Relaxed structures: SrZnC2O6

The amount of S in SrZnC2O6 was varied, by putting it in place of one O atom in cells of 70, 40 and 10 atoms. In each cell the atoms and the lattice relaxed.

SrZnC2O6 (R-3), relaxed in WC (GPAW):
{"group": "R-3", "cell": {"a": 4.901, "c": 16.569}, "sites": [["C", "6c", 0, 0, 0.2388], ["O", "18f", 0.0469, 0.2837, 0.2408], ["Sr", "3a", 0, 0, 0], ["Zn", "3b", 0, 0, 0.5]]}

S substituting for O in SrZnC2O6 (R-3), 4.17% S, relaxed in HSE06 (our DFT code):
40
Lattice="-5.093 -2.7787 5.6656 4.8593 -2.6229 5.5377 0.0181 5.8304 5.8213" pbc="T T T"
O -1.031 -0.496 4.147
C 0.138 0.022 4.128
O 1.155 -0.752 4.217
O 0.282 1.287 4.197
Sr -2.289 1.141 5.537
Sr -0.07 -2.637 5.631
Sr 2.458 1.401 5.562
O -1.529 -1.037 7.108
O 3.52 -0.81 7.13
C 2.277 -1.11 7.246
O 1.391 -0.182 7.196
O -0.573 1.895 7.247
O 1.266 3.146 7.19
O -3.255 -2.443 7.343
O 1.907 -2.327 7.293
C -2.778 -1.254 7.292
O -3.584 -0.252 7.322
C -0.01 3.043 7.304
O -0.704 4.111 7.426
Zn 4.803 0.357 8.475
Zn 2.316 4.386 8.472
Zn -0.138 0.305 8.56
Zn -2.394 4.406 8.705
O 1.051 1.621 9.639
O 0.376 -1.32 9.727
O -1.896 0.52 9.699
O 3.058 0.643 9.66
C 2.326 1.691 9.675
C 0.059 -2.559 9.781
C -2.639 1.563 9.819
O 2.876 2.852 9.785
O 1.014 -3.432 9.875
O -1.144 -2.949 9.866
O -3.916 1.44 9.853
O -2.096 2.712 9.979
Sr -0.301 -5.241 11.162
S 1.28 0.576 12.619
C -0.41 0.375 12.94
O -0.921 -0.774 12.982
O -1.094 1.437 13.04

S substituting for O in SrZnC2O6 (R-3), 4.17% S, relaxed in PBEsol (our DFT code):
40
Lattice="-5.0694 -2.7675 5.5856 4.8298 -2.6341 5.4426 -0.0049 5.8028 5.7167" pbc="T T T"
O -1.017 -0.551 4.11
C 0.142 0.01 4.077
O 0.248 1.29 4.136
O 1.191 -0.738 4.178
Sr -2.284 1.122 5.413
Sr 2.45 1.358 5.449
Sr -0.051 -2.63 5.534
O -1.495 -1.031 7.033
O 3.502 -0.815 6.987
C 2.25 -1.115 7.133
O 1.357 -0.182 7.072
O -0.606 1.883 7.109
O 1.272 3.111 7.054
O 1.877 -2.34 7.215
C -2.762 -1.24 7.2
O -3.567 -0.225 7.207
C -0.014 3.027 7.174
O -3.249 -2.433 7.254
O -0.694 4.117 7.313
Zn 4.756 0.344 8.323
Zn 2.312 4.363 8.33
Zn -0.202 0.266 8.388
Zn -2.395 4.363 8.551
O -1.939 0.489 9.533
O 2.996 0.594 9.473
O 0.979 1.593 9.46
C 2.263 1.654 9.499
C 0.041 -2.582 9.619
O 0.335 -1.327 9.588
O 2.824 2.82 9.63
O 1.018 -3.444 9.728
O -1.166 -2.999 9.678
O -3.959 1.452 9.687
C -2.668 1.55 9.66
O -2.105 2.699 9.831
Sr -0.302 -5.234 10.987
S 1.282 0.546 12.384
C -0.411 0.365 12.717
O -0.943 -0.786 12.771
O -1.087 1.446 12.822

S substituting for O in SrZnC2O6 (R-3), 4.17% S, relaxed in r2SCAN (our DFT code):
40
Lattice="-5.0705 -2.7747 5.6169 4.8352 -2.6582 5.4685 -0.0178 5.8135 5.7349" pbc="T T T"
O -1.029 -0.561 4.136
C 0.126 0.001 4.09
O 0.226 1.278 4.128
O 1.171 -0.741 4.189
Sr -2.301 1.133 5.426
Sr 2.438 1.369 5.467
Sr -0.041 -2.647 5.566
O 3.51 -0.816 7.011
O -1.485 -1.018 7.085
O 1.362 -0.215 7.099
O -0.58 1.884 7.122
O 1.274 3.137 7.09
C -2.748 -1.243 7.241
C 2.266 -1.132 7.162
O -3.566 -0.245 7.238
C -0.006 3.032 7.207
O -3.211 -2.441 7.294
O 1.915 -2.357 7.256
O -0.699 4.107 7.362
Zn -0.207 0.253 8.41
Zn 4.754 0.32 8.35
Zn 2.331 4.382 8.392
Zn -2.404 4.369 8.595
O 2.995 0.594 9.513
O 0.975 1.572 9.487
C 2.254 1.645 9.54
C 0.011 -2.609 9.646
O 0.288 -1.353 9.636
O -1.931 0.509 9.585
O 0.989 -3.461 9.749
O -1.193 -3.032 9.687
O -3.967 1.419 9.742
C -2.682 1.548 9.717
O 2.8 2.811 9.687
O -2.15 2.705 9.898
Sr -0.28 -5.283 11.056
S 1.272 0.525 12.45
O -0.943 -0.808 12.841
C -0.422 0.342 12.776
O -1.103 1.414 12.865

S substituting for O in SrZnC2O6 (R-3), 4.17% S, relaxed in r2SCAN+D3(BJ)-ATM (our DFT code):
40
Lattice="-5.0581 -2.77 5.5886 4.8238 -2.6569 5.4397 -0.0205 5.8048 5.7041" pbc="T T T"
O -1.025 -0.568 4.12
C 0.127 0 4.071
O 0.22 1.277 4.107
O 1.175 -0.736 4.171
Sr -2.296 1.13 5.39
Sr 2.436 1.362 5.434
Sr -0.033 -2.641 5.537
O 3.503 -0.811 6.967
O 1.277 3.129 7.047
C 2.261 -1.13 7.124
O -1.475 -1.016 7.055
O 1.355 -0.218 7.059
O -0.58 1.883 7.077
O 1.914 -2.356 7.226
C -2.739 -1.24 7.206
O -3.556 -0.241 7.199
C -0.002 3.027 7.165
O -3.203 -2.436 7.258
O -0.692 4.103 7.326
Zn 4.741 0.32 8.307
Zn 2.33 4.376 8.348
Zn -0.216 0.248 8.362
Zn -2.398 4.359 8.55
O 0.961 1.566 9.434
O -1.933 0.509 9.537
O 2.979 0.589 9.462
C 2.239 1.638 9.49
O -1.196 -3.04 9.625
C 0.006 -2.61 9.594
O 0.274 -1.354 9.596
O 2.785 2.804 9.644
O 0.987 -3.458 9.698
O -3.967 1.42 9.694
C -2.682 1.547 9.673
O -2.151 2.703 9.858
Sr -0.279 -5.277 11
S 1.274 0.52 12.38
C -0.418 0.341 12.706
O -0.942 -0.806 12.775
O -1.097 1.415 12.792

S substituting for O in SrZnC2O6 (R-3), 16.7% S, relaxed in HSE06 (our DFT code):
10
Lattice="5.0864 -0.0082 -0.1617 -2.5366 -4.3843 -0.1206 0.1768 2.6646 -5.7561" pbc="T T T"
S 1.601 0.039 -4.529
C -0.114 -0.1 -4.17
O 4.336 0.975 -4.234
O -0.629 -1.243 -4.085
Zn 0.119 -3 -3.019
O 1.386 -1.826 -1.93
C 2.644 -1.596 -1.806
O -1.588 -2.545 -1.627
O 3.027 -0.387 -1.587
Sr 0.219 -0.285 -0.245

S substituting for O in SrZnC2O6 (R-3), 16.7% S, relaxed in PBEsol (our DFT code):
10
Lattice="5.0576 -0.0181 -0.159 -2.5141 -4.3627 -0.1299 0.1712 2.6384 -5.6409" pbc="T T T"
S 1.606 0.005 -4.45
O 4.316 0.974 -4.153
C -0.113 -0.11 -4.095
O -0.653 -1.254 -4.006
Zn 0.116 -3.005 -2.981
O 1.369 -1.828 -1.912
C 2.634 -1.596 -1.773
O -1.558 -2.538 -1.591
O 3.011 -0.376 -1.538
Sr 0.232 -0.295 -0.252

S substituting for O in SrZnC2O6 (R-3), 16.7% S, relaxed in r2SCAN (our DFT code):
10
Lattice="5.0803 -0.0179 -0.1642 -2.5252 -4.3674 -0.123 0.1768 2.6485 -5.6793" pbc="T T T"
S 1.597 0.006 -4.484
O 4.335 0.968 -4.173
C -0.118 -0.11 -4.114
O -0.65 -1.253 -4.016
Zn 0.125 -3.006 -3.005
O 1.401 -1.854 -1.924
C 2.653 -1.589 -1.782
O -1.538 -2.504 -1.581
O 2.999 -0.362 -1.555
Sr 0.226 -0.296 -0.276

S substituting for O in SrZnC2O6 (R-3), 16.7% S, relaxed in WC (GPAW):
10
Lattice="5.0562 -0.0118 -0.1548 -2.5191 -4.3676 -0.1345 0.1698 2.6362 -5.638" pbc="T T T"
S 1.6 0.004 -4.446
C -0.119 -0.114 -4.092
O 4.308 0.977 -4.145
O -0.658 -1.26 -4.006
Zn 0.105 -3.007 -2.98
O 1.369 -1.832 -1.91
C 2.633 -1.593 -1.774
O -1.552 -2.538 -1.595
O 3.005 -0.372 -1.539
Sr 0.23 -0.292 -0.253

S substituting for O in SrZnC2O6 (R-3), 16.7% S, relaxed in r2SCAN+D3(BJ)-ATM (our DFT code):
10
Lattice="5.0673 -0.0157 -0.1628 -2.5208 -4.359 -0.126 0.1771 2.6381 -5.6427" pbc="T T T"
S 1.592 -0.004 -4.461
C -0.121 -0.114 -4.092
O 4.322 0.968 -4.149
O -0.657 -1.255 -3.993
Zn 0.117 -3.001 -2.991
O 1.402 -1.857 -1.915
C 2.65 -1.583 -1.768
O -1.522 -2.495 -1.566
O 2.986 -0.355 -1.538
Sr 0.227 -0.296 -0.281
